Relaxed structures: amorphous SiO2/HfO2 with an oxide layer of 75% C and 25% Cs

Each slab has the added oxide between SiO2 below and HfO2 above. Learned potentials melted, quenched and relaxed it. DFT then relaxed only its middle, for up to 12 steps.

A slab (C6Cs2Hf24O109Si24), relaxed in r2SCAN:
165
Lattice="10.5 0 0 0 10.5 0 0 0 30" pbc="T T F"
O 7.322 1.73 5.068
O 6.641 9.567 5.147
O 9.236 10.458 5.176
O 7.495 7.1 5.334
O 0.609 8.67 5.293
O 7.77 4.581 5.386
O 1.306 0.767 5.536
Si 7.697 0.242 5.62
O 10.034 6.24 5.599
O 4.83 7.526 5.735
O 2.22 6.694 5.793
Si 0.179 10.134 5.831
Si 6.352 8.117 5.88
O 3.028 2.708 6.006
Si 7.357 3.101 5.974
Si 8.454 5.959 5.976
O 4.219 4.967 6.096
Si 0.727 7.261 6.093
Si 3.73 6.478 6.36
O 5.844 3.1 6.591
Si 1.938 1.7 6.708
Si 4.263 3.494 6.763
O 8.655 2.882 6.903
O 7.672 0.173 7.254
O 0.671 2.4 7.509
O 6.643 8.289 7.462
O 0.143 10.117 7.461
O 8.443 6.073 7.609
O 0.541 7.594 7.694
O 2.887 0.908 7.795
O 3.634 6.554 7.957
Si 9.725 2.888 8.09
Si 7.491 9.409 8.263
O 3.903 3.24 8.355
Si 0.024 8.908 8.542
O 10.012 4.357 8.725
O 8.916 8.841 8.82
Si 3.488 1.791 8.993
Si 9.049 5.617 9.037
O 7.539 2.679 9.322
Si 3.48 6.446 9.527
O 4.741 1.024 9.608
O 10.054 2.002 9.553
O 6.667 9.724 9.605
O 0.907 9.281 9.808
O 2.232 5.448 9.91
O 9.997 6.621 9.977
O 2.329 1.851 10.123
O 7.782 5.446 10.051
O 4.813 5.756 10.119
O 3.347 7.892 10.241
Si 5.741 0.157 10.507
Si 0.767 2.019 10.593
Si 6.987 2.67 10.765
O 5.471 3.361 11.081
O 6.653 1.159 11.417
O 1.005 3.455 11.429
Si 1.91 4.832 11.374
Si 4.947 4.848 11.427
Si 0.87 9.599 11.383
O 4.865 9.732 11.514
O 0.485 0.69 11.589
Si 7.727 5.154 11.644
Si 10.187 6.804 11.577
Si 3.696 8.543 11.714
O 7.936 3.553 11.866
O 10.359 8.401 11.975
O 3.413 4.622 12.069
O 0.982 5.966 12.125
O 2.323 9.427 12.055
O 6.236 5.505 12.256
O 8.847 6.166 12.317
O 4.142 7.59 12.86
Cs 3.656 1.682 13.066
Cs 6.849 8.381 13.421
O 7.944 1.025 14.016
C 8.975 1.471 14.213
O 10.039 1.91 14.452
O 0.427 9.737 14.54
C 0.99 8.761 14.841
O 9.977 5.57 15.038
O 4.339 5.38 15.111
C 0.502 5.051 15.153
O 1.548 7.803 15.185
O 1.533 4.534 15.277
O 2.192 1.249 15.746
C 4.02 6.06 15.983
O 7.064 6.273 16.049
O 7.158 3.946 16.086
C 7.12 5.109 16.08
O 3.968 0.279 16.783
C 2.902 0.919 16.765
Hf 0.443 1.764 16.946
O 3.699 6.755 16.885
O 9.912 3.395 17.049
O 9.738 0.305 17.126
O 2.36 1.282 17.932
O 5.357 1.682 18.798
O 8.346 5.507 18.786
O 5.518 5.648 18.757
O 3.065 8.845 18.829
O 5.601 8.914 18.804
Hf 9.591 3.885 18.945
O 0.409 5.484 18.893
O 0.332 8.736 18.901
O 8.334 8.728 18.865
Hf 4.282 0.044 19.019
O 0.059 1.871 19
Hf 4.417 7.252 19.111
Hf 9.556 10.359 19.067
Hf 9.462 7.105 19.366
O 7.868 3.336 19.842
O 2.584 3.535 20.079
O 7.915 0.346 20.152
Hf 6.765 5.281 20.219
Hf 6.503 1.941 20.341
O 2.801 6.848 20.273
Hf 1.699 8.833 20.334
O 2.765 0.292 20.406
Hf 1.548 1.897 20.437
Hf 6.911 8.92 20.364
Hf 1.638 5.226 20.456
O 7.975 7.085 20.715
O 0.251 0.021 20.812
O 5.444 0.033 20.844
O 0.122 3.676 20.85
O 5.459 7.244 20.827
O 5.58 3.691 20.917
O 0.294 7.142 20.912
O 1.4 1.874 22.511
O 6.649 1.874 22.5
O 1.399 5.372 22.507
O 6.647 5.377 22.5
O 1.4 8.878 22.506
O 6.648 8.873 22.498
O 4.121 1.878 22.693
O 9.374 1.875 22.701
O 4.118 5.375 22.692
O 9.372 5.376 22.7
O 4.122 8.875 22.7
O 9.371 8.878 22.695
Hf 5.238 0.127 22.98
Hf 10.49 0.125 22.991
Hf 5.237 3.627 22.98
Hf 10.489 3.626 22.992
Hf 5.235 7.124 22.982
Hf 10.485 7.128 22.986
Hf 2.656 1.874 24.092
Hf 7.901 1.873 24.086
Hf 2.651 5.373 24.09
Hf 7.899 5.375 24.087
Hf 2.651 8.875 24.091
Hf 7.898 8.874 24.085
O 1.359 0.124 24.466
O 3.802 0.128 24.509
O 6.606 0.126 24.454
O 9.047 0.123 24.513
O 1.357 3.626 24.468
O 3.801 3.625 24.509
O 6.605 3.628 24.453
O 9.046 3.625 24.513
O 1.354 7.129 24.458
O 3.796 7.121 24.511
O 6.601 7.126 24.457
O 9.044 7.128 24.51

A slab (C6Cs2Hf24O109Si24), relaxed in r2SCAN:
165
Lattice="10.5 0 0 0 10.5 0 0 0 30" pbc="T T F"
O 2.17 0.05 5.11
O 4.675 0.869 5.135
O 9.89 1.242 5.069
O 7.197 1.579 5.312
O 4.207 8.718 5.471
O 5.341 3.475 5.59
Si 3.661 10.243 5.74
Si 0.76 0.581 5.762
O 4.379 6.017 5.849
Si 5.706 1.906 5.855
O 2.787 3.875 5.951
Si 8.631 1.666 6.062
Si 4.265 4.461 6.304
Si 4.683 7.5 6.462
O 0.191 9.733 6.469
O 0.354 4.46 6.62
O 1.183 1.843 6.688
O 8.65 3.185 6.651
O 6.298 7.531 6.723
Si 1.56 3.396 6.899
O 8.454 5.859 7.026
O 8.646 0.603 7.305
Si 9.352 4.511 7.255
O 3.704 10.429 7.365
O 5.608 1.663 7.472
Si 7.62 7.162 7.61
O 8.622 8.437 7.607
Si 9.533 9.768 7.612
O 3.813 7.754 7.817
O 4.452 4.374 7.928
Si 4.726 0.668 8.395
O 2.054 3.38 8.444
O 9.582 4.357 8.851
Si 3.281 4.33 9.054
O 7.561 6.464 9.081
O 10.023 9.947 9.128
O 3.592 1.369 9.384
O 2.933 5.895 9.413
Si 3.914 7.204 9.373
O 5.481 10.147 9.383
Si 8.7 5.443 9.754
O 5.372 6.87 10.067
O 3.514 8.512 10.249
O 9.793 6.506 10.292
O 3.977 3.791 10.431
O 1.503 10.485 10.574
Si 2.745 0.95 10.723
Si 4.694 9.552 10.71
Si 10.396 10.227 10.679
O 7.876 4.612 10.853
O 9.808 1.083 11.298
Si 6.169 7.363 11.461
O 9.993 8.869 11.519
O 3.902 0.162 11.569
O 2.348 2.27 11.627
Si 9.425 7.349 11.636
O 5.854 8.944 11.61
O 7.768 7.282 11.716
Si 3.467 3.38 11.887
Si 7.538 3.994 12.32
O 7.917 2.437 12.372
O 10.236 3.628 12.446
Si 9.547 2.055 12.633
O 5.954 4.22 12.552
O 5.278 6.689 12.631
O 10.127 6.443 12.793
O 4.547 2.295 12.884
O 3.473 4.627 12.875
Si 4.97 5.264 13.286
Si 9.875 4.931 13.396
O 8.248 4.819 13.522
C 4.869 1.417 13.601
O 9.848 1.403 14.002
O 5.22 0.566 14.269
O 0.188 4.705 14.797
O 4.968 5.515 14.866
O 2.173 1.916 14.958
O 5.665 3.472 15.503
O 9.585 6.46 15.694
C 1.361 1.905 15.755
C 5.361 4.598 15.877
C 10.33 5.504 15.908
O 8.351 8.96 16.02
Cs 8.022 1.889 16.283
Cs 2.854 7.178 16.308
C 9.417 8.824 16.418
O 0.621 1.875 16.625
O 0.015 8.797 16.82
O 0.383 5.101 16.969
O 5.317 5.147 16.991
O 4.978 1.065 17.096
O 4.92 9.289 17.1
C 4.641 10.439 17.538
O 4.056 10.46 18.75
O 6.723 3.394 18.819
O 6.713 6.911 18.849
O 1.45 3.375 18.925
O 9.477 3.365 18.887
O 4.217 6.915 18.931
O 1.469 7.002 18.862
O 9.496 6.963 18.946
O 1.417 10.413 18.919
O 9.416 10.446 18.91
O 4.229 3.425 18.989
O 6.571 10.418 18.99
Hf 0.278 5.173 19.147
Hf 5.519 5.15 19.176
Hf 5.591 8.543 19.243
Hf 0.284 1.68 19.298
Hf 5.543 1.786 19.258
Hf 0.258 8.679 19.324
Hf 2.841 3.44 20.426
Hf 8.136 3.43 20.392
Hf 2.858 6.92 20.418
Hf 8.125 6.884 20.402
Hf 8.071 10.426 20.422
Hf 2.801 10.419 20.467
O 6.982 5.149 20.622
O 1.729 5.198 20.61
O 1.724 1.655 20.746
O 7 1.713 20.687
O 7.015 8.622 20.684
O 1.72 8.678 20.745
O 4.264 1.587 20.847
O 9.526 5.149 20.829
O 4.275 8.741 20.82
O 9.525 1.669 20.888
O 4.26 5.191 20.866
O 9.521 8.699 20.891
O 8.373 3.413 22.547
O 8.366 6.922 22.548
O 8.363 10.423 22.546
O 3.122 3.419 22.551
O 3.115 6.928 22.555
O 3.113 10.426 22.552
O 0.4 3.42 22.74
O 5.649 3.421 22.739
O 0.393 6.922 22.747
O 5.641 6.923 22.749
O 0.391 10.423 22.746
O 5.641 10.422 22.748
Hf 4.528 1.673 23.035
Hf 9.778 1.672 23.032
Hf 4.533 5.17 23.036
Hf 9.784 5.168 23.031
Hf 4.526 8.674 23.041
Hf 9.778 8.673 23.033
Hf 1.865 3.42 24.134
Hf 7.117 3.417 24.131
Hf 1.864 6.922 24.137
Hf 7.116 6.92 24.133
Hf 1.861 10.424 24.137
Hf 7.114 10.421 24.133
O 3.157 1.673 24.509
O 8.407 1.667 24.506
O 3.16 5.171 24.505
O 8.411 5.167 24.499
O 3.155 8.678 24.513
O 8.407 8.672 24.503
O 0.714 1.676 24.561
O 5.966 1.674 24.561
O 0.72 5.17 24.56
O 5.972 5.169 24.561
O 0.714 8.673 24.56
O 5.967 8.672 24.563

A slab (C6Cs2Hf24O109Si24), relaxed in r2SCAN:
165
Lattice="10.5 0 0 0 10.5 0 0 0 30" pbc="T T F"
O 2.688 8.373 5.033
O 8.114 7.74 5.13
O 5.634 8.903 5.072
O 8.917 5.226 5.365
O 0.233 7.231 5.354
O 9.83 2.774 5.577
O 2.514 5.866 5.702
Si 4.132 8.754 5.734
O 7.098 3.295 5.781
Si 9.237 6.753 5.793
O 1.936 1.716 5.853
Si 1.753 7.309 5.88
Si 7.04 8.724 5.876
O 4.581 2.198 6.042
O 4.945 4.82 6.023
Si 8.638 3.799 6.078
O 7.721 10.191 6.096
O 3.812 10.216 6.342
O 10.269 0.332 6.449
Si 0.407 1.832 6.404
Si 5.612 3.394 6.446
Si 3.354 1.25 6.554
Si 3.883 5.871 6.598
O 4.424 7.41 6.622
Si 8.854 0.055 7.208
O 9.16 6.843 7.415
O 6.888 8.104 7.398
O 1.863 7.658 7.499
O 8.757 3.938 7.705
O 0.353 2.418 7.943
O 3.043 1.366 8.122
O 8.46 1.379 8.058
O 5.71 3.415 8.05
O 3.432 5.638 8.153
Si 8.254 7.881 8.27
O 9.001 9.326 8.253
Si 9.342 2.672 8.536
Si 2.546 6.866 8.777
Si 5.239 3.657 9.549
Si 3.023 1.783 9.649
O 8.052 7.34 9.746
O 3.491 7.838 9.74
O 3.674 3.266 9.804
O 1.464 6.19 9.769
O 5.604 5.158 10.045
O 9.194 2.799 10.142
O 1.559 1.586 10.334
O 3.997 0.728 10.389
O 6.147 2.643 10.442
Si 8.557 7.056 11.249
Si 1.183 6.166 11.403
O 10.029 6.459 11.413
Si 3.621 7.878 11.385
O 8.558 0.476 11.471
Si 8.978 2.049 11.57
Si 5.84 5.608 11.59
Si 1.156 1.049 11.817
O 7.373 6.112 11.865
O 4.754 6.777 11.904
O 2.151 7.459 11.933
O 0.43 10.068 11.866
Si 4.029 0.452 11.973
O 4.131 9.314 12.042
Si 6.147 2.702 12.059
O 8.621 8.456 12.055
O 10.44 2.047 12.343
O 1.454 4.953 12.341
Si 9.373 9.838 12.305
O 7.755 2.691 12.453
O 5.602 4.212 12.463
O 2.576 0.917 12.614
O 5.205 1.457 12.578
O 9.249 10.077 13.951
Cs 9.512 4.873 14.17
Cs 3.465 5.469 14.524
O 6.094 10.247 14.548
C 5.532 9.256 14.738
O 1.977 2.624 14.841
O 6.53 5.659 14.937
O 4.968 8.244 14.852
O 9.921 8.185 15.034
C 9.189 9.238 14.983
C 1.694 2.451 15.945
O 8.443 9.516 15.949
C 6.676 6.028 16.087
O 7.8 6.575 16.535
O 4.014 0.868 16.674
O 8.913 2.604 16.691
C 7.755 2.602 16.833
O 6.605 2.628 16.92
O 5.741 5.91 16.994
O 1.331 2.334 17.051
Hf 9.355 7.844 17.166
O 5.527 9.797 17.29
C 4.754 0.335 17.466
O 0.189 6.463 17.642
O 10.437 9.252 17.957
O 4.915 0.775 18.758
O 7.828 4.809 18.909
Hf 6.509 6.274 18.874
O 7.912 7.998 18.851
O 7.681 0.568 19.012
O 2.517 4.424 19.014
O 2.386 0.919 19.122
Hf 1.338 2.701 19.338
Hf 1.18 6.061 19.306
O 2.101 7.997 19.259
Hf 6.259 9.704 19.294
O 5.204 7.871 19.358
Hf 1.045 9.894 19.434
O 10.418 1.322 19.597
O 0.034 4.176 19.691
O 5.194 5.417 20.028
O 10.169 6.516 20.526
Hf 8.738 0.871 20.575
Hf 3.801 0.996 20.621
Hf 8.771 4.586 20.567
Hf 3.615 8.073 20.629
Hf 3.79 4.34 20.687
Hf 8.836 7.988 20.74
O 4.804 2.663 20.764
O 10.078 9.578 20.751
O 4.886 9.821 20.842
O 2.225 2.687 21.112
O 8.067 2.743 21.078
O 2.587 6.21 21.077
O 7.601 6.306 21.108
O 7.524 9.625 21.134
O 2.376 9.723 21.134
O 3.552 0.966 22.785
O 8.801 0.968 22.784
O 3.547 4.476 22.783
O 8.798 4.468 22.785
O 3.553 7.968 22.783
O 8.802 7.971 22.782
O 1.025 0.97 22.98
O 6.275 0.968 22.976
O 1.022 4.469 22.98
O 6.272 4.469 22.979
O 1.028 7.971 22.974
O 6.277 7.97 22.982
Hf 2.138 2.72 23.269
Hf 7.389 2.72 23.269
Hf 2.141 6.22 23.267
Hf 7.389 6.219 23.268
Hf 2.144 9.72 23.268
Hf 7.394 9.72 23.27
Hf 4.809 0.967 24.367
Hf 10.056 0.967 24.368
Hf 4.801 4.47 24.366
Hf 10.052 4.468 24.369
Hf 4.806 7.969 24.368
Hf 10.059 7.969 24.364
O 3.512 2.725 24.738
O 8.761 2.72 24.741
O 3.509 6.222 24.743
O 8.762 6.222 24.739
O 3.517 9.719 24.743
O 8.768 9.721 24.742
O 0.702 2.718 24.796
O 5.952 2.718 24.792
O 0.702 6.22 24.79
O 5.951 6.218 24.793
O 0.709 9.718 24.791
O 5.958 9.721 24.794

A slab (C6Cs2Hf24O109Si24), relaxed in r2SCAN:
165
Lattice="10.5 0 0 0 10.5 0 0 0 31" pbc="T T F"
O 3.106 8.949 5.478
O 0.48 10.253 5.507
O 5.95 8.423 5.629
O 4.925 0.256 5.958
O 8.492 9.428 6.066
O 8.967 1.576 6.207
Si 4.584 9.181 6.156
Si 1.683 9.349 6.201
O 7.892 6.78 6.304
Si 9.61 0.079 6.385
Si 7.364 8.308 6.473
O 0.907 7.991 6.594
O 6.48 2.259 6.721
O 8.209 4.13 6.897
O 10.202 5.732 7.016
Si 8.014 2.541 7.129
Si 5.309 1.259 7.162
Si 8.597 5.654 7.248
O 3.987 2.076 7.531
O 2.145 10.183 7.513
Si 0.682 6.831 7.673
O 4.511 8.769 7.75
O 10.131 0.107 7.943
O 2.105 6.207 8.044
O 7.072 8.589 8.056
O 5.833 0.377 8.425
Si 1.116 0.447 8.506
O 1.533 2.036 8.491
O 8.243 2.182 8.701
Si 3.064 2.583 8.729
Si 5.747 9.278 8.695
O 3.358 4.165 8.797
O 8.265 6.064 8.798
O 0.012 7.313 9.077
Si 2.675 5.5 9.364
Si 9.223 6.768 9.918
O 1.311 10.341 9.965
O 3.526 1.972 10.143
Si 8.073 1.832 10.25
O 3.611 6.567 10.161
O 5.605 8.964 10.256
O 1.571 4.979 10.455
O 6.552 1.488 10.716
O 9.051 0.624 10.763
O 8.763 8.052 10.793
O 9.439 5.612 11.035
O 8.475 3.088 11.188
O 2.015 8.291 11.446
Si 1.697 9.874 11.445
Si 3.207 7.192 11.625
Si 3.259 1.942 11.723
Si 5.645 8.827 11.884
O 2.79 0.421 12.05
Si 1.822 4.706 12.047
Si 6.014 1.36 12.249
O 2.286 3.152 12.223
Si 9.513 0.295 12.3
O 6.796 7.835 12.4
O 4.329 8.051 12.351
Si 8.367 8.13 12.39
O 0.452 10.111 12.416
O 4.644 2.17 12.49
O 2.847 5.88 12.517
O 5.764 10.295 12.537
Si 9.534 5.498 12.65
Si 8.431 2.86 12.808
O 8.564 9.646 12.913
O 0.519 4.936 12.956
O 9.567 1.712 13.118
O 7.058 2.112 13.23
O 9.185 6.981 13.209
O 8.601 4.363 13.367
Cs 1.522 1.516 15.32
O 4.898 6.014 15.278
O 4.539 10.302 15.363
C 5.585 5.1 15.478
O 6.259 4.16 15.634
O 7.117 8.777 15.559
C 5.33 0.413 15.942
O 9.126 2.712 15.889
C 9.215 3.781 16.35
O 6.092 1.087 16.517
O 9.372 4.867 16.728
C 7.429 8.416 16.685
O 3.894 2.728 17.038
O 7.38 7.157 17.094
O 7.881 9.25 17.609
O 1.716 10.394 17.569
O 1.82 3.247 17.822
C 3.047 3.048 17.954
Cs 0.316 7.746 18.173
O 7.53 3.041 18.305
Hf 5.701 2.61 18.43
O 5.56 4.971 18.454
C 1.959 0.008 18.776
Hf 6.878 6.438 18.953
O 3.578 3.101 19.168
O 5.819 8.268 19.318
O 6.063 0.784 19.398
O 1.72 1.121 19.47
O 2.437 9.575 19.534
O 8.572 5.399 19.566
Hf 7.458 9.681 19.572
O 2.191 5.106 19.813
O 9.199 10.453 19.903
O 9.861 2.746 19.992
Hf 1.251 3.262 20.207
Hf 4.347 4.971 20.232
Hf 7.992 3.482 20.262
O 5.857 3.185 20.395
O 8.058 7.746 20.413
O 5.96 6.127 20.775
O 3.625 6.971 20.823
O 0.304 7.181 21.143
Hf 5.303 8.029 21.236
Hf 2.39 0.27 21.377
Hf 9.754 1.028 21.437
O 3.894 1.561 21.404
Hf 9.057 6.291 21.383
Hf 5.802 1.246 21.464
O 7.826 1.848 21.534
Hf 1.909 6.153 21.517
O 6.682 9.754 21.523
O 1.087 1.953 21.681
O 0.524 4.587 21.751
O 3.684 4.455 21.942
O 7.871 4.629 21.904
O 3.951 9.442 21.904
O 0.517 9.965 21.923
O 2.229 0.536 23.51
O 5.73 0.535 23.513
O 9.23 0.537 23.513
O 2.231 5.788 23.519
O 5.73 5.783 23.516
O 9.234 5.788 23.516
O 2.234 3.26 23.708
O 5.732 3.257 23.71
O 9.233 3.26 23.713
O 2.233 8.508 23.711
O 5.734 8.507 23.708
O 9.232 8.508 23.71
Hf 0.483 4.375 24.001
Hf 3.983 4.374 23.998
Hf 7.483 4.372 23.998
Hf 0.482 9.623 23.994
Hf 3.984 9.621 23.993
Hf 7.484 9.623 23.997
Hf 2.233 1.785 25.096
Hf 5.732 1.785 25.099
Hf 9.233 1.785 25.099
Hf 2.232 7.037 25.104
Hf 5.732 7.036 25.1
Hf 9.232 7.037 25.101
O 0.482 0.49 25.466
O 3.982 0.489 25.464
O 7.483 0.489 25.47
O 0.485 2.93 25.523
O 3.982 2.931 25.524
O 7.481 2.931 25.525
O 0.481 5.742 25.474
O 3.984 5.74 25.472
O 7.483 5.74 25.469
O 0.482 8.184 25.523
O 3.984 8.182 25.524
O 7.481 8.182 25.524

A slab (C6Cs2Hf24O109Si24), relaxed in r2SCAN:
165
Lattice="10.5 0 0 0 10.5 0 0 0 30" pbc="T T F"
O 5.563 3.87 5.037
O 8.309 4.967 5.051
O 2.836 3.386 5.271
O 0.028 6.51 5.311
O 0.514 9.245 5.426
O 0.252 3.848 5.534
O 1.137 1.319 5.729
Si 7.028 4.199 5.739
Si 9.777 5.136 5.773
O 6.629 0.207 5.931
O 7.637 2.713 5.947
Si 4.324 3.213 5.913
O 9.182 0.542 5.95
O 4.456 1.588 6.042
Si 1.472 2.885 6.008
Si 0.607 7.782 6.141
O 4.326 9.26 6.09
Si 0.201 0.11 6.262
Si 7.81 1.194 6.447
Si 5.103 0.162 6.483
O 2.194 7.564 6.459
O 6.644 5.121 7.034
Si 3.623 8.075 7.03
O 4.559 6.758 7.243
O 4.365 4.037 7.336
O 9.522 5.233 7.36
O 10.154 7.907 7.464
O 1.792 2.909 7.599
Si 5.218 5.362 7.802
O 0.399 10.289 7.883
O 7.838 1.337 8.049
O 5.194 0.178 8.091
O 3.38 8.829 8.455
Si 10.381 8.952 8.696
Si 9.399 4.797 8.889
Si 1.563 3.237 9.142
O 8.083 3.877 9.077
Si 4.478 9.766 9.203
Si 7.915 2.277 9.338
O 0.09 3.824 9.309
O 5.425 5.443 9.414
O 2.537 4.43 9.663
O 0.843 8.081 9.711
O 9.095 9.279 9.652
O 9.507 6.088 9.861
O 5.526 8.735 9.88
O 9.165 1.741 10.212
O 1.714 1.998 10.177
O 6.557 2.128 10.19
O 3.912 0.257 10.325
Si 0.117 6.97 10.679
Si 5.346 5.5 11.046
Si 2.42 4.938 11.208
Si 8.892 9.135 11.288
O 1.204 6.007 11.384
Si 5.862 8.504 11.442
O 3.814 5.633 11.537
O 6.075 4.2 11.727
O 5.951 6.887 11.674
O 7.357 9.002 11.718
Si 9.263 1.541 11.815
Si 1.716 2.124 11.816
Si 6.422 2.585 11.755
O 9.749 7.826 11.759
Si 4.184 0.443 11.923
O 9.37 10.455 12.062
O 2.226 3.639 12.164
O 5.231 1.629 12.276
O 4.812 9.446 12.32
O 2.706 0.975 12.435
O 0.182 2.103 12.368
O 7.921 2.299 12.407
Cs 8.119 5.347 14.175
O 3.933 5.028 14.445
O 0.124 9.711 14.493
O 6.23 3.055 14.595
C 1.136 9.665 15.07
O 4.994 0.584 15.171
C 3.511 4.443 15.348
Cs 4.927 7.85 15.629
O 2.162 9.639 15.632
C 6.3 3.041 15.821
O 1.456 6.446 15.891
O 8.03 7.658 15.854
C 5.831 0.644 16.047
O 3.051 3.867 16.245
C 0.649 5.742 16.322
O 6.334 1.864 16.538
O 10.25 4.996 16.476
O 6.425 4.084 16.561
O 6.356 10.171 16.695
C 8.411 8.174 16.902
O 9.545 8.76 17.027
O 7.644 8.137 18.002
O 1.27 0.448 18.538
O 8.304 3.117 18.501
O 1.204 3.233 18.546
O 4.641 3.212 18.549
O 1.224 5.701 18.543
O 4.678 5.683 18.524
O 1.339 8.458 18.546
O 4.621 8.464 18.486
O 4.63 0.438 18.63
O 8.235 5.606 18.575
O 8.271 0.192 18.686
Hf 6.465 4.303 18.755
Hf 6.35 9.736 18.797
Hf 10.144 9.711 18.8
Hf 2.964 4.362 18.941
Hf 9.947 4.332 18.959
Hf 2.974 9.622 19.008
Hf 8.231 1.733 20.035
Hf 1.199 7.045 20.036
Hf 4.719 7.033 20.028
Hf 8.118 6.969 20.034
O 9.811 8.146 20.029
Hf 1.214 1.818 20.072
Hf 4.705 1.836 20.072
O 6.49 2.914 20.229
O 6.488 8.195 20.202
O 9.957 2.925 20.383
O 2.945 2.954 20.384
O 2.978 8.173 20.412
O 6.428 0.425 20.492
O 10.037 0.411 20.513
O 6.436 5.634 20.471
O 2.947 5.655 20.508
O 9.975 5.652 20.529
O 2.921 0.425 20.557
O 1.197 1.555 22.183
O 4.702 1.553 22.182
O 8.201 1.557 22.183
O 1.206 6.806 22.196
O 4.705 6.805 22.196
O 8.208 6.81 22.202
O 1.202 4.279 22.387
O 4.705 4.278 22.384
O 8.204 4.282 22.391
O 1.206 9.526 22.379
O 4.704 9.524 22.38
O 8.205 9.529 22.388
Hf 2.955 0.142 22.662
Hf 6.453 0.142 22.666
Hf 9.956 0.144 22.664
Hf 2.954 5.394 22.676
Hf 6.454 5.396 22.681
Hf 9.954 5.397 22.683
Hf 1.201 2.804 23.77
Hf 4.702 2.804 23.769
Hf 8.201 2.804 23.772
Hf 1.208 8.059 23.777
Hf 4.705 8.058 23.779
Hf 8.207 8.061 23.784
O 2.952 1.511 24.134
O 6.451 1.509 24.139
O 9.949 1.509 24.139
O 2.952 3.952 24.2
O 6.451 3.951 24.203
O 9.952 3.951 24.205
O 2.957 6.762 24.151
O 6.455 6.763 24.156
O 9.962 6.763 24.159
O 2.956 9.207 24.198
O 6.453 9.206 24.2
O 9.959 9.207 24.198

A slab (C6Cs2Hf24O109Si24), relaxed in r2SCAN:
165
Lattice="10.5 0 0 0 10.5 0 0 0 30" pbc="T T F"
O 8.124 0.929 5.05
O 7.974 6.078 5.194
O 0.269 1.223 5.322
O 9.106 3.44 5.25
O 7.489 8.835 5.267
O 5.513 0.102 5.363
Si 9.298 1.867 5.688
Si 7.098 10.354 5.711
O 2.879 0.58 5.862
Si 7.268 7.373 5.947
O 4.642 2.486 5.955
Si 8.251 4.642 5.972
O 5.643 7.14 5.987
O 1.047 9.253 6.126
Si 1.318 0.357 6.242
Si 4.408 0.924 6.246
O 6.774 4.021 6.172
O 4.247 4.987 6.209
O 2.831 7.26 6.306
Si 5.257 3.793 6.641
Si 4.265 6.544 6.629
Si 1.547 7.996 7.033
O 7.22 0.104 7.323
O 9.171 1.807 7.308
O 0.276 7.023 7.315
O 9.016 5.047 7.361
O 8.074 7.434 7.381
O 4.71 0.629 7.836
O 1.049 0.831 7.779
Si 9.333 6.546 7.935
O 5.75 8.758 8.14
O 5.366 3.629 8.254
O 4.401 6.579 8.251
O 2.059 8.61 8.44
Si 6.03 10.327 8.377
Si 10.263 1.562 8.46
O 2.837 3.448 8.813
O 0.185 3.062 8.893
Si 5.139 7.683 9.153
Si 4.317 3.548 9.463
O 9.383 6.636 9.56
O 9.747 0.651 9.703
Si 1.486 3.498 9.711
O 6.412 0.089 9.919
Si 2.549 8.772 9.956
O 6.281 7.066 10.086
O 4.133 8.522 10.096
O 1.354 5.003 10.248
O 4.555 2.263 10.424
O 4.413 4.849 10.431
O 2.23 10.259 10.476
O 1.906 7.584 10.811
O 1.626 2.413 10.894
O 9.721 8.793 11.004
Si 9.428 7.188 11.099
Si 9.649 10.409 11.154
Si 1.576 6.124 11.383
Si 1.849 0.942 11.518
Si 6.636 10.405 11.525
Si 6.48 7.273 11.685
O 8.206 0.253 11.827
O 9.231 3.432 11.751
O 8.049 6.906 11.918
Si 4.5 2.034 12.036
Si 4.333 5.075 12.04
O 0.077 6.406 11.985
O 6.308 8.877 12.014
O 0.387 0.458 12.092
O 5.747 1.015 12.335
O 2.795 5.608 12.357
O 5.46 6.207 12.401
O 3.137 1.228 12.48
C 8.527 3.261 12.662
O 4.559 3.563 12.68
O 7.822 3.094 13.566
O 4.179 7.679 14.827
O 4.273 1.993 15.22
O 7.19 6.333 15.342
C 7.815 7.287 15.512
Cs 1.463 6.201 15.617
O 8.496 8.232 15.611
O 1.723 0.591 15.746
Cs 6.887 0.593 15.709
C 3.477 2.618 15.767
C 0.573 0.626 15.891
O 9.909 0.667 15.934
C 4.202 8.218 15.947
O 2.644 3.282 16.253
O 6.558 3.595 16.526
O 5.351 8.562 16.516
O 3.046 8.462 16.564
O 8.804 3.925 16.686
C 7.594 4.112 17.02
O 7.383 4.79 18.154
O 0.757 2.063 18.289
O 4.17 2.074 18.295
O 0.621 7.325 18.267
O 7.742 7.392 18.337
O 0.788 4.556 18.377
O 0.666 9.803 18.356
O 7.742 9.897 18.351
O 7.716 2.239 18.492
O 4.14 4.551 18.453
O 4.222 7.313 18.485
O 4.194 9.829 18.503
Hf 2.493 8.528 18.613
Hf 5.897 8.521 18.637
Hf 5.819 3.248 18.729
Hf 9.607 3.194 18.685
Hf 2.461 3.271 18.787
Hf 9.447 8.538 18.773
Hf 0.738 0.632 19.877
Hf 4.19 0.671 19.92
Hf 7.694 0.708 19.897
Hf 4.191 5.944 19.924
Hf 0.697 5.959 19.857
Hf 7.68 6.013 19.903
O 9.525 1.773 20.134
O 2.398 7.054 20.093
O 2.445 1.823 20.179
O 5.906 1.807 20.154
O 9.371 4.526 20.215
O 5.984 7.073 20.165
O 9.445 7.079 20.196
O 5.998 4.529 20.325
O 2.416 9.777 20.334
O 5.989 9.784 20.332
O 2.425 4.531 20.384
O 9.448 9.772 20.361
O 0.694 0.419 22.024
O 4.194 0.426 22.02
O 7.694 0.426 22.023
O 0.698 5.669 22.028
O 4.195 5.678 22.025
O 7.693 5.679 22.028
O 0.696 3.143 22.218
O 4.195 3.151 22.221
O 7.698 3.152 22.216
O 0.695 8.393 22.209
O 4.196 8.4 22.223
O 7.694 8.4 22.221
Hf 2.445 4.265 22.51
Hf 5.946 4.269 22.506
Hf 9.448 4.267 22.509
Hf 2.443 9.513 22.502
Hf 5.944 9.517 22.508
Hf 9.445 9.515 22.503
Hf 0.694 1.676 23.609
Hf 4.194 1.678 23.606
Hf 7.695 1.682 23.605
Hf 0.695 6.93 23.607
Hf 4.194 6.928 23.612
Hf 7.694 6.932 23.612
O 2.443 0.383 23.974
O 5.942 0.388 23.977
O 9.444 0.386 23.976
O 2.443 2.825 24.038
O 5.947 2.829 24.03
O 9.445 2.828 24.035
O 2.447 5.636 23.982
O 5.943 5.638 23.98
O 9.445 5.638 23.981
O 2.439 8.078 24.033
O 5.945 8.08 24.04
O 9.448 8.08 24.032
